Relaxed structures from a DFT study of these cases:
- an O vacancy near the interface of amorphous SiO2 on amorphous InGaZnO4
- an O vacancy with added Cl near the interface of amorphous SiO2 on amorphous InGaZnO4

They can include metastable forms and reference structures, such as a clean host or a free molecule. Learned potentials proposed many of the starting structures, and made any amorphous part.

A periodic cell (ClGa20In20O149Si35Zn20, charge +2, net moment 1 μB), relaxed in r2SCAN:
245
Lattice="11 0 0 0 11 0 0 0 26.3236" pbc="T T T"
Si 9.336 10.118 0.103
O 7.64 10.002 0.172
O 4.713 10.29 0.154
O 6.729 1.919 0.424
O 9.786 0.575 0.502
O 1.566 7.483 0.516
Zn 8.843 2.167 0.608
O 4.647 3.78 0.594
Zn 0.473 5.8 0.558
Ga 6.284 0.179 0.71
O 2.142 2.521 0.728
O 2.039 10.418 0.807
In 5.428 5.828 0.926
O 9.573 6.024 1.014
O 6.678 7.492 1.163
O 10.022 9.053 1.152
Zn 3.019 3.91 1.937
In 8.672 7.591 1.904
Ga 0.919 8.778 1.851
In 1.856 1.03 2.171
O 9.09 3.248 2.189
O 1.091 4.772 2.195
O 6.051 10.858 2.484
Zn 4.584 9.453 2.589
O 4.309 5.468 2.674
O 2.686 8.509 2.81
Ga 10.718 3.663 2.869
O 10.957 7.538 3.085
O 0.705 10.303 3.149
O 6.029 2.921 3.172
O 3.483 10.987 3.296
O 0.529 2.106 3.42
O 3.186 2.596 3.415
Zn 7.872 2.53 3.451
Zn 3.67 7.059 3.7
O 8.184 8.605 3.671
Ga 5.561 4.584 3.77
Zn 0.822 5.971 3.848
Zn 7.402 10.343 3.814
In 5.011 1.282 3.949
O 7.023 5.707 3.9
Ga 2.241 9.88 4.122
O 8.565 0.871 4.217
O 5.125 8.318 4.179
O 10.369 4.598 4.5
In 10.639 0.648 4.653
Zn 6.834 7.496 4.793
In 9.984 8.238 4.794
O 2.418 6.213 4.928
Ga 2.499 2.266 5.095
O 6.171 10.993 5.246
In 8.413 5.011 5.336
O 1.744 0.607 5.406
O 4.779 4.673 5.443
O 7.304 3.224 5.593
O 2.639 9.072 5.692
O 10.53 9.905 5.813
O 4.216 1.974 5.884
O 8.617 7.019 5.873
Zn 5.024 9.431 5.862
O 0.218 7.066 6.133
O 1.836 3.61 6.232
Ga 3.131 4.994 6.225
In 7.895 1.254 6.306
O 10.085 1.9 6.311
Zn 10.84 3.698 6.299
Ga 1.942 7.562 6.472
Ga 5.636 3.539 6.68
O 6.189 8.027 6.809
In 1.952 10.533 7.235
O 9.412 4.828 7.298
O 3.167 6.45 7.391
Ga 9.985 6.686 7.486
O 4.233 10.22 7.501
Ga 4.466 1.045 7.574
O 6.115 1.867 7.561
O 8.069 10.563 7.552
O 6.495 4.947 7.685
Zn 9.957 9.905 7.667
O 3.968 3.95 7.884
Zn 5.299 6.618 7.871
Ga 7.471 8.819 7.87
O 1.626 8.643 8.184
O 2.736 1.299 8.27
Zn 10.353 1.706 8.311
O 9.182 8.166 8.312
O 0.296 0.021 8.487
O 8.475 2.274 8.454
Ga 2.392 3.09 8.464
Ga 7.948 4.097 8.542
O 0.558 3.281 8.736
O 0.36 6.188 8.775
Ga 6.836 1.438 9.302
O 4.395 7.681 9.34
In 2.271 6.987 9.378
O 6.793 9.055 9.591
In 4.739 9.686 9.603
O 5.045 0.755 9.658
Ga 10.78 4.696 9.653
Zn 4.876 4.216 9.781
O 6.589 3.263 9.915
O 8.942 4.832 9.954
Zn 0.946 9.64 9.957
O 3.148 3.125 10.272
O 6.338 5.984 10.515
O 3.497 5.68 10.585
O 2.869 10.115 10.695
O 7.667 0.683 10.802
In 3.124 1.147 10.82
In 8.341 9.578 10.842
O 10.301 10.233 10.856
Ga 4.883 6.914 11.014
O 1.431 8.01 11.127
O 0.539 4.972 11.326
Ga 7.979 5.799 11.271
O 9.842 2.466 11.439
In 7.818 2.679 11.575
Zn 2.413 4.361 11.563
O 9.005 7.255 11.7
Ga 10.582 0.816 11.765
O 1.29 1.477 11.906
O 4.769 8.49 12.024
In 0.147 6.899 12.338
O 5.926 2.514 12.58
Zn 10.589 3.827 12.639
O 7.915 4.51 12.626
In 2.712 8.926 12.715
O 7.584 9.43 12.789
O 3.674 1.13 12.938
Cl 4.845 5.57 13.215
O 9.93 0.066 13.409
Si 5.146 1.41 13.503
O 2.327 4.118 13.502
O 2.153 6.829 13.471
Ga 5.787 9.098 13.527
Zn 8.563 7.904 13.568
O 5.957 0.041 13.684
Zn 7.938 0.172 13.667
O 10.347 5.493 13.706
O 10.454 8.404 13.696
O 1.39 10.227 13.775
In 1.855 1.781 13.92
Si 2.871 5.527 14.1
O 8.214 2.07 14.178
O 10.895 2.633 14.167
Si 10.848 9.901 14.157
In 6.858 3.805 14.343
O 6.742 7.731 14.468
O 4.099 9.163 14.498
O 5.231 2.471 14.75
Si 9.56 2.486 15.05
Si 9.856 5.439 15.234
O 9.088 4.005 15.496
O 8.746 6.617 15.482
O 6.46 5.255 15.639
O 3.25 5.6 15.645
Si 7.095 6.707 15.703
O 10.367 10.028 15.71
O 2.336 1.898 15.846
Si 4.079 9.603 16.089
O 0.131 5.54 16.188
O 9.791 1.526 16.306
O 5.393 10.531 16.283
O 2.76 10.407 16.54
O 7.913 10.762 16.515
Si 9.519 10.971 16.712
Si 2.509 0.926 17.105
O 4.395 3.669 17.063
Si 3.568 5.041 17.145
O 6.7 7.359 17.114
O 4.26 8.344 17.064
Si 6.505 0.141 17.27
O 6.283 1.753 17.366
Si 0.591 5.432 17.732
O 2.1 4.848 17.814
Si 5.288 7.436 17.921
O 3.783 1.345 18.034
Si 4.944 2.469 17.988
O 4.496 6.034 18.027
O 1.221 0.973 18.07
O 9.957 10.697 18.227
O 0.551 6.945 18.303
O 10.553 4.484 18.526
O 6.431 10.521 18.756
Si 10.97 0.685 19.038
O 10.09 2.009 19.329
O 5.338 3.048 19.444
O 5.731 8.055 19.352
O 2.584 8.051 19.625
Si 10.34 3.521 19.814
Si 1.121 7.359 19.751
Si 5.838 9.584 19.934
O 4.303 9.921 20.341
O 0.467 0.02 20.405
O 3.139 4.064 20.442
O 0.14 8.405 20.493
O 1.271 6.009 20.615
O 0.678 3.478 20.707
Si 4.709 3.838 20.699
O 9.103 4.064 20.722
O 5.34 5.321 20.897
Si 3.322 8.762 20.893
Si 1.773 4.567 21.119
Si 0.632 9.715 21.33
O 6.691 9.762 21.282
O 4.069 7.601 21.749
O 2.175 9.481 21.774
O 4.924 2.985 22.049
Si 5.056 6.371 22.098
Si 8.809 3.95 22.309
O 6.502 6.967 22.459
O 7.508 3.043 22.571
O 1.941 4.695 22.712
O 10.788 9.9 22.669
Si 6.716 10.362 22.807
O 6.039 0.827 22.892
O 8.924 8.055 22.867
Si 6.079 2.423 23.024
O 10.149 3.396 23.019
O 8.562 5.409 23.038
O 8.293 10.611 23.123
Si 7.888 6.887 23.242
O 4.408 5.529 23.352
Si 9.431 9.512 23.407
Si 2.95 5.038 23.91
O 6.04 9.377 23.875
O 5.744 2.878 24.546
Si 10.573 3.424 24.585
O 2.394 6.326 24.739
O 0.74 2.332 24.821
O 2.985 3.677 24.805
O 7.62 6.935 24.855
O 9.734 9.493 24.987
O 2.84 9.079 25.082
O 2.993 0.909 25.156
O 10.917 4.916 25.175
O 9.137 3.168 25.34
Si 2.245 2.358 25.431
In 8.724 5.265 25.65
In 6.219 8.448 25.648
Si 2.771 7.566 25.71
Si 3.131 10.459 25.916
Si 5.943 3.229 26.106
O 4.327 7.296 26.2
O 6.882 4.564 26.318

A periodic cell (ClGa20In20O149Si35Zn20, net moment 1 μB), relaxed in r2SCAN:
245
Lattice="11 0 0 0 11 0 0 0 26.3236" pbc="T T T"
Si 9.321 10.095 0.103
O 4.74 10.313 0.063
O 7.628 10.003 0.16
O 9.784 0.566 0.426
O 6.732 1.92 0.408
O 1.547 7.497 0.502
Zn 8.845 2.154 0.614
O 4.638 3.773 0.577
Zn 0.473 5.797 0.565
Ga 6.277 0.184 0.704
O 2.144 2.529 0.709
O 2.079 10.451 0.787
In 5.414 5.827 0.937
O 9.575 6.027 1.007
O 6.685 7.476 1.147
O 9.998 9.053 1.173
In 8.668 7.566 1.943
Ga 0.897 8.749 1.887
Zn 2.997 3.913 1.95
In 1.87 1.033 2.169
O 9.051 3.26 2.171
O 1.074 4.768 2.188
O 6.041 10.835 2.466
Zn 4.589 9.428 2.629
O 4.282 5.452 2.668
O 2.661 8.494 2.811
Ga 10.688 3.658 2.854
O 6.001 2.915 3.139
O 10.925 7.515 3.093
O 0.703 10.29 3.128
O 0.473 2.076 3.348
O 3.49 10.967 3.29
O 3.149 2.569 3.401
Zn 7.853 2.545 3.472
Zn 3.645 7.043 3.709
O 8.168 8.595 3.689
Ga 5.551 4.576 3.768
Zn 7.393 10.335 3.816
O 7.011 5.702 3.889
Zn 0.792 5.95 3.881
In 5.01 1.272 3.95
Ga 2.231 9.884 4.127
O 8.557 0.863 4.197
O 5.108 8.287 4.18
O 10.346 4.587 4.484
In 10.631 0.638 4.635
Zn 6.819 7.481 4.815
In 9.967 8.23 4.821
O 2.401 6.2 4.931
Ga 2.506 2.256 5.11
O 6.154 10.969 5.229
O 1.742 0.593 5.373
O 4.759 4.653 5.436
In 8.39 5.005 5.358
O 7.293 3.199 5.547
O 2.636 9.06 5.688
O 10.562 9.897 5.812
O 4.217 1.964 5.875
O 8.601 7.013 5.891
Zn 5.01 9.418 5.869
O 0.211 7.046 6.139
O 1.819 3.611 6.197
Ga 3.115 4.979 6.235
In 7.909 1.247 6.302
O 10.103 1.884 6.293
Zn 10.835 3.688 6.294
Ga 1.933 7.558 6.486
Ga 5.623 3.523 6.678
O 6.172 8.006 6.799
In 1.932 10.527 7.229
O 9.423 4.811 7.291
O 3.16 6.438 7.392
O 6.111 1.843 7.53
Ga 9.988 6.665 7.508
O 4.22 10.206 7.503
O 8.065 10.524 7.508
Ga 4.452 1.032 7.59
O 6.519 4.941 7.63
Zn 9.95 9.891 7.665
O 3.964 3.937 7.896
Zn 5.287 6.591 7.862
Ga 7.465 8.787 7.861
O 2.712 1.298 8.219
O 1.625 8.631 8.184
Zn 10.36 1.698 8.314
O 9.184 8.152 8.321
O 8.477 2.255 8.394
O 0.283 0.005 8.492
Ga 2.404 3.071 8.521
Ga 7.939 4.075 8.543
O 0.565 3.267 8.756
O 0.362 6.17 8.789
Ga 6.837 1.421 9.262
O 4.395 7.661 9.34
In 2.268 6.976 9.389
O 5.025 0.761 9.632
O 6.787 9.018 9.581
In 4.741 9.677 9.603
Ga 10.775 4.68 9.667
Zn 4.886 4.194 9.834
O 6.61 3.253 9.863
O 8.938 4.83 9.937
Zn 0.96 9.652 9.978
O 3.164 3.103 10.309
O 3.477 5.668 10.616
O 6.316 5.918 10.552
O 7.677 0.631 10.709
O 2.884 10.118 10.72
In 8.357 9.58 10.811
In 3.188 1.142 10.946
O 10.331 10.228 10.901
Ga 4.879 6.9 11.013
O 1.429 7.996 11.131
Ga 7.972 5.735 11.298
O 9.787 2.419 11.439
O 0.496 4.941 11.359
In 7.746 2.598 11.585
Zn 2.365 4.346 11.572
O 9.001 7.203 11.7
Ga 10.607 0.817 11.815
O 1.307 1.499 11.951
O 4.777 8.475 12.023
In 0.137 6.89 12.345
O 5.913 2.461 12.52
Zn 10.379 3.85 12.633
O 7.951 4.441 12.649
In 2.722 8.915 12.718
O 7.605 9.429 12.764
O 3.67 1.161 13.04
Cl 4.842 5.583 13.241
O 9.938 0.052 13.449
O 2.346 4.13 13.529
O 2.148 6.831 13.488
Zn 8.553 7.891 13.537
Ga 5.808 9.12 13.503
O 5.962 0.035 13.647
Si 5.174 1.465 13.588
Zn 7.932 0.169 13.687
O 10.326 5.504 13.733
O 10.431 8.38 13.712
O 1.393 10.16 13.776
In 1.882 1.929 13.959
O 10.866 2.66 14.14
Si 2.881 5.544 14.115
O 8.218 2.051 14.238
Si 10.856 9.873 14.167
In 6.705 3.688 14.346
O 6.76 7.721 14.448
O 4.132 9.147 14.507
O 5.241 2.324 14.933
Si 9.567 2.493 15.075
Si 9.847 5.434 15.262
O 8.751 6.614 15.543
O 9.128 3.997 15.573
O 6.483 5.232 15.604
O 3.244 5.621 15.668
Si 7.097 6.686 15.681
O 10.404 9.998 15.735
O 2.15 1.973 15.937
Si 4.108 9.638 16.074
O 0.148 5.575 16.19
O 9.857 1.516 16.317
O 5.441 10.53 16.294
O 2.795 10.475 16.477
O 7.954 10.771 16.524
Si 9.561 10.967 16.711
Si 2.505 0.958 17.109
O 4.412 3.713 17.104
O 6.667 7.355 17.082
O 4.241 8.402 17.096
Si 3.565 5.064 17.163
Si 6.546 0.157 17.27
O 6.348 1.76 17.436
Si 0.594 5.457 17.728
O 2.098 4.867 17.839
Si 5.276 7.465 17.907
O 3.814 1.365 17.996
Si 4.979 2.481 17.966
O 4.466 6.078 18.047
O 1.298 0.894 18.184
O 9.982 10.691 18.237
O 0.554 6.97 18.311
O 10.549 4.519 18.531
O 6.477 10.513 18.754
Si 10.981 0.674 19.064
O 10.117 2.022 19.304
O 5.747 8.059 19.347
O 5.345 3.04 19.448
O 2.593 8.092 19.614
Si 1.141 7.38 19.748
Si 10.34 3.532 19.797
Si 5.871 9.585 19.923
O 4.34 9.938 20.343
O 3.134 4.035 20.45
O 0.383 0.037 20.481
O 0.16 8.41 20.513
O 1.317 6.029 20.606
O 0.666 3.506 20.707
Si 4.708 3.823 20.694
O 9.092 4.049 20.706
O 5.321 5.315 20.89
Si 3.34 8.79 20.881
Si 1.778 4.577 21.114
O 6.727 9.758 21.271
Si 0.638 9.718 21.36
O 4.066 7.611 21.735
O 2.198 9.524 21.759
O 4.929 2.972 22.047
Si 5.048 6.375 22.082
Si 8.805 3.943 22.295
O 6.499 6.962 22.431
O 7.51 3.03 22.561
O 1.933 4.713 22.706
O 10.83 9.84 22.729
O 8.919 8.039 22.843
Si 6.751 10.351 22.797
O 6.064 0.813 22.888
Si 6.084 2.411 23.021
O 10.144 3.397 23.01
O 8.552 5.405 23.003
O 8.331 10.601 23.109
Si 7.877 6.877 23.227
O 4.4 5.542 23.341
Si 9.44 9.476 23.419
O 6.084 9.349 23.85
Si 2.941 5.058 23.905
O 5.744 2.87 24.536
Si 10.569 3.434 24.579
O 2.387 6.352 24.722
O 0.743 2.348 24.8
O 2.982 3.696 24.791
O 7.61 6.922 24.834
O 9.704 9.422 25.001
O 2.994 0.93 25.112
O 2.835 9.093 25.064
O 10.913 4.928 25.159
O 9.14 3.171 25.34
Si 2.247 2.372 25.419
In 8.715 5.266 25.662
Si 2.76 7.587 25.708
In 6.213 8.453 25.654
Si 3.144 10.483 25.886
Si 5.938 3.228 26.101
O 4.313 7.305 26.199
O 6.867 4.569 26.297

A periodic cell (ClGa20In20O149Si35Zn20, charge +3), relaxed in r2SCAN:
245
Lattice="11 0 0 0 11 0 0 0 26.3236" pbc="T T T"
Si 9.307 10.105 0.103
O 7.619 9.992 0.168
O 4.694 10.271 0.186
O 6.726 1.912 0.424
O 9.748 0.567 0.526
Zn 0.469 5.795 0.549
O 1.556 7.477 0.517
Zn 8.823 2.17 0.636
O 4.65 3.777 0.594
Ga 6.272 0.175 0.706
O 2.157 2.515 0.726
O 2.017 10.404 0.807
In 5.425 5.819 0.91
O 9.559 6.009 0.996
O 6.661 7.492 1.167
O 10.002 9.054 1.16
Ga 0.925 8.778 1.842
Zn 3.023 3.902 1.936
In 8.653 7.574 1.895
In 1.865 1.028 2.167
O 9.064 3.242 2.217
O 1.085 4.764 2.186
O 6.064 10.855 2.486
Zn 4.591 9.444 2.555
O 4.312 5.465 2.67
O 2.71 8.502 2.805
Ga 10.714 3.662 2.868
O 10.969 7.529 3.072
O 6.025 2.921 3.164
O 0.717 10.282 3.155
O 3.497 10.978 3.28
O 0.489 2.077 3.368
O 3.17 2.582 3.419
Zn 7.865 2.547 3.517
Zn 3.687 7.052 3.696
O 8.192 8.608 3.664
Ga 5.566 4.588 3.766
Zn 0.837 5.964 3.838
Zn 7.41 10.339 3.811
In 5.018 1.274 3.938
O 7.03 5.709 3.911
Ga 2.261 9.872 4.116
O 8.57 0.863 4.239
O 5.147 8.314 4.178
O 10.374 4.596 4.496
In 10.664 0.636 4.647
Zn 6.854 7.498 4.809
In 10.004 8.24 4.779
O 2.428 6.219 4.926
Ga 2.541 2.262 5.126
O 6.18 10.969 5.231
O 1.765 0.604 5.398
O 4.786 4.659 5.44
In 8.417 5.016 5.359
O 7.335 3.202 5.555
O 2.675 9.071 5.69
O 10.546 9.903 5.809
O 4.257 1.962 5.888
O 8.62 7.035 5.853
Zn 5.023 9.413 5.867
O 0.227 7.077 6.13
O 1.857 3.617 6.219
Ga 3.146 4.995 6.231
In 7.93 1.255 6.327
O 10.13 1.898 6.311
Zn 10.872 3.714 6.292
Ga 1.959 7.559 6.462
Ga 5.646 3.531 6.681
O 6.207 8.016 6.803
In 1.992 10.536 7.235
O 9.45 4.834 7.284
O 3.179 6.455 7.387
O 6.154 1.859 7.547
Ga 10.022 6.684 7.505
O 4.272 10.21 7.501
O 8.089 10.55 7.543
Ga 4.501 1.037 7.605
O 6.552 4.948 7.627
Zn 9.978 9.896 7.662
O 4.004 3.952 7.898
Zn 5.328 6.598 7.886
Ga 7.487 8.811 7.875
O 2.757 1.302 8.24
O 1.637 8.658 8.184
Zn 10.397 1.719 8.315
O 9.206 8.163 8.307
O 8.527 2.273 8.41
O 0.311 0.025 8.483
Ga 2.44 3.086 8.51
Ga 7.965 4.092 8.553
O 0.598 3.284 8.75
O 0.392 6.183 8.771
Ga 6.875 1.423 9.287
O 4.417 7.671 9.338
In 2.288 6.993 9.375
O 5.072 0.75 9.638
O 6.822 9.024 9.598
In 4.772 9.673 9.639
Ga 10.796 4.698 9.656
Zn 4.929 4.199 9.845
O 6.661 3.251 9.874
O 8.96 4.875 9.929
Zn 0.975 9.652 9.963
O 3.201 3.116 10.299
O 6.301 5.915 10.514
O 3.469 5.686 10.596
O 7.726 0.634 10.738
O 2.887 10.131 10.692
O 10.344 10.251 10.847
In 3.19 1.153 10.92
In 8.389 9.526 10.857
Ga 4.871 6.897 11.027
O 1.425 8.024 11.114
O 0.523 4.969 11.339
Ga 7.96 5.761 11.279
O 9.824 2.456 11.409
In 7.787 2.615 11.625
Zn 2.396 4.356 11.566
O 8.964 7.254 11.69
Ga 10.614 0.833 11.791
O 1.312 1.517 11.924
O 4.776 8.499 12.003
In 0.145 6.907 12.343
O 5.903 2.433 12.461
Zn 10.487 3.851 12.623
O 7.907 4.48 12.636
In 2.717 8.931 12.731
O 7.604 9.431 12.799
O 3.673 1.135 13.013
Cl 4.832 5.579 13.212
O 9.916 0.054 13.393
Si 5.175 1.455 13.543
O 2.327 4.133 13.509
O 2.143 6.838 13.459
Ga 5.777 9.118 13.524
Zn 8.544 7.881 13.586
O 5.967 0.035 13.663
Zn 7.931 0.157 13.744
O 10.325 5.507 13.701
O 10.424 8.4 13.68
O 1.373 10.197 13.745
In 1.885 1.901 13.947
O 10.867 2.652 14.123
Si 2.863 5.546 14.108
Si 10.839 9.894 14.146
O 8.214 2.067 14.163
In 6.742 3.736 14.354
O 6.714 7.723 14.433
O 4.096 9.162 14.492
O 5.248 2.375 14.854
Si 9.552 2.502 15.04
Si 9.829 5.446 15.233
O 9.081 4.01 15.501
O 8.715 6.63 15.457
O 6.443 5.25 15.613
O 3.234 5.623 15.649
Si 7.059 6.703 15.681
O 10.359 10.025 15.698
O 2.185 1.973 15.911
Si 4.07 9.636 16.079
O 0.101 5.577 16.188
O 9.813 1.532 16.283
O 5.403 10.531 16.274
O 2.755 10.472 16.474
O 7.913 10.79 16.473
Si 9.52 10.983 16.696
Si 2.479 0.957 17.114
O 4.38 3.701 17.083
O 6.65 7.379 17.075
O 4.216 8.388 17.077
Si 3.543 5.061 17.155
Si 6.509 0.157 17.257
O 6.295 1.763 17.393
Si 0.565 5.458 17.731
O 2.07 4.864 17.81
Si 5.253 7.465 17.909
O 3.78 1.363 18.005
Si 4.944 2.487 17.975
O 4.457 6.069 18.03
O 1.232 0.934 18.131
O 9.936 10.712 18.216
O 0.54 6.968 18.311
O 10.523 4.515 18.528
O 6.456 10.516 18.738
Si 10.939 0.692 19.052
O 10.072 2.032 19.31
O 5.726 8.065 19.339
O 5.328 3.048 19.444
O 2.581 8.074 19.624
Si 10.318 3.541 19.806
Si 1.123 7.374 19.755
Si 5.845 9.593 19.917
O 4.314 9.943 20.326
O 0.386 0.038 20.442
O 3.119 4.047 20.438
O 0.142 8.412 20.51
O 1.285 6.023 20.618
O 0.65 3.497 20.706
Si 4.692 3.84 20.69
O 9.085 4.077 20.731
O 5.305 5.332 20.886
Si 3.323 8.794 20.883
Si 1.761 4.57 21.113
Si 0.624 9.727 21.342
O 6.694 9.758 21.273
O 4.067 7.633 21.75
O 2.179 9.528 21.758
O 4.915 2.999 22.05
Si 5.038 6.386 22.084
Si 8.797 3.945 22.314
O 6.497 6.958 22.448
O 7.499 3.041 22.584
O 1.927 4.686 22.712
O 10.801 9.88 22.701
Si 6.712 10.361 22.794
O 6.033 0.825 22.88
O 8.92 8.044 22.874
Si 6.066 2.42 23.014
O 10.132 3.379 23.03
O 8.554 5.397 23.077
O 8.289 10.602 23.123
Si 7.874 6.885 23.239
O 4.393 5.549 23.348
Si 9.427 9.503 23.407
Si 2.944 5.032 23.899
O 6.029 9.384 23.87
O 5.733 2.863 24.544
Si 10.581 3.402 24.583
O 0.75 2.32 24.825
O 2.992 3.67 24.798
O 2.375 6.304 24.752
O 7.599 6.939 24.855
O 9.718 9.491 24.994
O 2.832 9.067 25.083
O 2.999 0.896 25.165
O 10.907 4.906 25.168
Si 2.259 2.352 25.427
O 9.161 3.151 25.377
In 8.714 5.263 25.61
In 6.2 8.44 25.635
Si 2.761 7.553 25.706
Si 3.118 10.445 25.919
Si 5.941 3.221 26.098
O 4.318 7.287 26.196
O 6.887 4.552 26.309

A periodic cell (ClGa20In20O149Si35Zn20, charge +1), relaxed in r2SCAN:
245
Lattice="11 0 0 0 11 0 0 0 26.3236" pbc="T T T"
O 6.886 4.557 0.07
Si 9.318 10.104 0.092
O 4.712 10.316 0.114
O 7.626 9.994 0.186
O 9.768 0.581 0.4
O 6.701 1.913 0.398
O 4.615 3.792 0.548
O 1.563 7.494 0.536
Zn 8.832 2.17 0.576
Zn 0.469 5.808 0.56
Ga 6.267 0.177 0.72
O 2.126 2.53 0.708
O 2.055 10.437 0.82
In 5.417 5.826 0.962
O 9.576 6.047 1.023
O 6.692 7.476 1.165
O 10.016 9.08 1.172
Zn 3.005 3.906 1.947
In 8.683 7.604 1.939
Ga 0.924 8.786 1.891
In 1.882 1.044 2.192
O 9.065 3.249 2.156
O 1.078 4.774 2.188
O 6.052 10.84 2.493
O 4.302 5.448 2.698
Zn 4.596 9.444 2.671
O 2.69 8.514 2.842
Ga 10.691 3.666 2.857
O 10.942 7.546 3.104
O 6.005 2.913 3.17
O 0.722 10.31 3.16
O 3.497 10.981 3.334
O 0.482 2.091 3.365
O 3.165 2.577 3.419
Zn 7.863 2.549 3.458
Zn 3.664 7.052 3.734
O 8.171 8.6 3.698
Ga 5.551 4.568 3.818
Zn 7.407 10.345 3.848
O 7.007 5.694 3.938
Zn 0.814 5.968 3.859
In 5.028 1.268 3.994
O 8.562 0.884 4.224
O 5.124 8.294 4.232
Ga 2.238 9.893 4.167
O 10.343 4.612 4.477
In 10.645 0.661 4.66
In 9.967 8.233 4.831
O 2.403 6.228 4.936
Zn 6.825 7.477 4.857
Ga 2.538 2.272 5.139
O 6.167 10.96 5.27
O 1.756 0.617 5.42
In 8.396 5.011 5.399
O 4.757 4.654 5.487
O 7.292 3.213 5.569
O 2.634 9.074 5.734
O 10.553 9.911 5.808
O 4.241 1.968 5.92
O 8.592 7.026 5.903
Zn 5.018 9.398 5.929
O 1.849 3.637 6.189
O 0.189 7.076 6.17
In 7.927 1.29 6.328
O 10.119 1.936 6.295
Zn 10.881 3.732 6.278
Ga 3.113 5.022 6.261
Ga 1.904 7.577 6.519
Ga 5.635 3.551 6.736
O 6.201 8.005 6.884
O 9.472 4.827 7.303
In 1.984 10.565 7.276
O 2.977 6.398 7.456
O 4.235 10.237 7.537
O 8.137 10.578 7.504
Ga 4.493 1.061 7.648
O 6.147 1.877 7.594
O 6.626 4.937 7.641
Ga 9.996 6.688 7.555
Zn 10.017 9.914 7.683
Ga 7.503 8.879 7.84
O 4.017 3.929 7.984
O 1.625 8.681 8.243
O 2.764 1.331 8.315
Zn 10.409 1.747 8.3
Zn 5.713 6.622 8.261
O 9.193 8.197 8.328
O 8.518 2.254 8.432
O 0.319 0.061 8.5
Ga 2.453 3.103 8.645
Ga 8.008 4.057 8.572
O 0.616 3.315 8.77
O 0.316 6.255 8.886
Ga 6.872 1.457 9.354
In 2.292 6.978 9.407
O 4.402 7.667 9.395
O 6.796 9.09 9.552
In 4.737 9.675 9.638
O 5.076 0.759 9.683
Ga 10.829 4.702 9.713
O 6.658 3.293 9.926
Zn 4.886 4.13 9.893
O 8.985 4.84 9.956
Zn 1.011 9.655 9.999
O 6.363 6.1 10.329
O 3.163 3.131 10.458
O 3.499 5.655 10.601
O 2.894 10.122 10.739
O 7.774 0.67 10.779
In 8.358 9.565 10.806
O 10.339 10.183 10.866
In 3.199 1.141 10.972
Ga 4.874 6.859 11.108
Ga 7.941 5.762 11.23
O 1.5 7.981 11.211
O 9.854 2.48 11.439
O 0.628 4.974 11.36
O 8.975 7.238 11.637
Ga 10.547 0.804 11.736
In 7.814 2.65 11.697
Zn 2.563 4.478 11.84
O 1.278 1.396 11.952
O 4.751 8.467 12.082
In 0.072 6.897 12.274
O 5.872 2.349 12.447
O 7.75 4.551 12.602
Zn 10.815 3.726 12.653
O 7.541 9.42 12.725
In 2.708 8.866 12.811
O 3.65 1.05 13.069
Cl 4.793 5.572 13.143
O 9.871 0.026 13.389
Zn 8.509 7.901 13.479
Zn 7.886 0.207 13.627
Si 5.155 1.422 13.589
O 10.27 5.447 13.639
Ga 5.799 9.092 13.556
O 5.952 0.001 13.739
O 1.997 4.259 13.719
O 10.373 8.379 13.662
O 1.822 6.936 13.771
O 1.329 10.186 13.835
In 1.768 1.452 14.014
O 8.188 2.142 14.133
Si 10.761 9.859 14.149
O 10.879 2.502 14.152
In 6.458 3.83 14.197
O 6.856 7.729 14.528
Si 2.046 5.592 14.615
O 4.102 9.114 14.553
O 5.202 2.347 14.888
Si 9.528 2.47 15.031
Si 9.906 5.392 15.19
O 9.289 3.975 15.626
O 6.601 5.224 15.627
O 8.897 6.576 15.649
O 3.186 5.681 15.742
Si 7.22 6.668 15.744
O 10.319 9.968 15.71
O 2.136 1.841 15.935
O 0.469 5.493 15.924
Si 4.096 9.58 16.134
O 9.74 1.473 16.273
O 5.375 10.537 16.334
O 7.887 10.706 16.527
O 2.764 10.369 16.578
Si 9.483 10.935 16.7
O 4.437 3.69 17.047
O 4.324 8.326 17.11
Si 2.491 0.884 17.159
Si 3.626 5.052 17.185
O 6.775 7.314 17.152
Si 6.509 0.135 17.293
O 6.334 1.739 17.443
Si 0.694 5.404 17.628
O 2.161 4.799 17.874
Si 5.366 7.419 17.946
O 3.797 1.36 18.007
Si 4.97 2.47 17.956
O 4.553 6.027 18.075
O 0.592 6.934 18.141
O 1.285 0.852 18.229
O 9.941 10.684 18.215
O 10.569 4.504 18.351
O 6.465 10.498 18.777
Si 10.925 0.673 19.052
O 10.091 2.05 19.221
O 5.305 3.059 19.429
O 5.79 8.033 19.388
O 2.572 8.067 19.511
Si 1.109 7.381 19.617
Si 10.343 3.563 19.685
Si 5.858 9.573 19.946
O 0.114 8.43 20.337
O 4.307 9.903 20.295
O 0.257 0.054 20.496
O 3.143 4.119 20.489
O 1.24 6.046 20.509
O 0.676 3.535 20.587
O 9.124 4.102 20.622
Si 4.712 3.841 20.697
Si 3.293 8.758 20.801
O 5.374 5.312 20.895
Si 1.743 4.623 21.078
Si 0.568 9.687 21.282
O 6.673 9.78 21.311
O 3.996 7.573 21.665
O 2.134 9.491 21.651
O 4.934 2.968 22.035
Si 5.004 6.373 22.063
Si 8.806 3.969 22.213
O 7.529 3.019 22.461
O 6.412 7.008 22.485
O 1.837 4.78 22.679
O 10.806 9.731 22.682
O 8.854 8.033 22.846
Si 6.742 10.376 22.832
O 6.072 0.842 22.948
O 8.492 5.413 22.916
Si 6.111 2.443 23.004
O 10.14 3.445 22.964
O 8.333 10.606 23.105
Si 7.821 6.863 23.217
O 4.327 5.528 23.295
Si 9.415 9.454 23.408
Si 2.878 5.055 23.879
O 6.08 9.389 23.903
O 5.81 2.969 24.512
Si 10.535 3.449 24.543
O 2.931 3.674 24.74
O 0.694 2.352 24.8
O 2.369 6.333 24.755
O 7.583 6.879 24.835
O 9.69 9.416 24.993
O 2.95 0.914 25.132
O 2.829 9.083 25.09
O 10.878 4.933 25.161
O 9.095 3.183 25.29
Si 2.203 2.365 25.412
In 8.703 5.269 25.688
Si 2.763 7.573 25.726
In 6.219 8.438 25.666
Si 3.124 10.475 25.913
Si 5.938 3.244 26.1
O 4.321 7.293 26.207
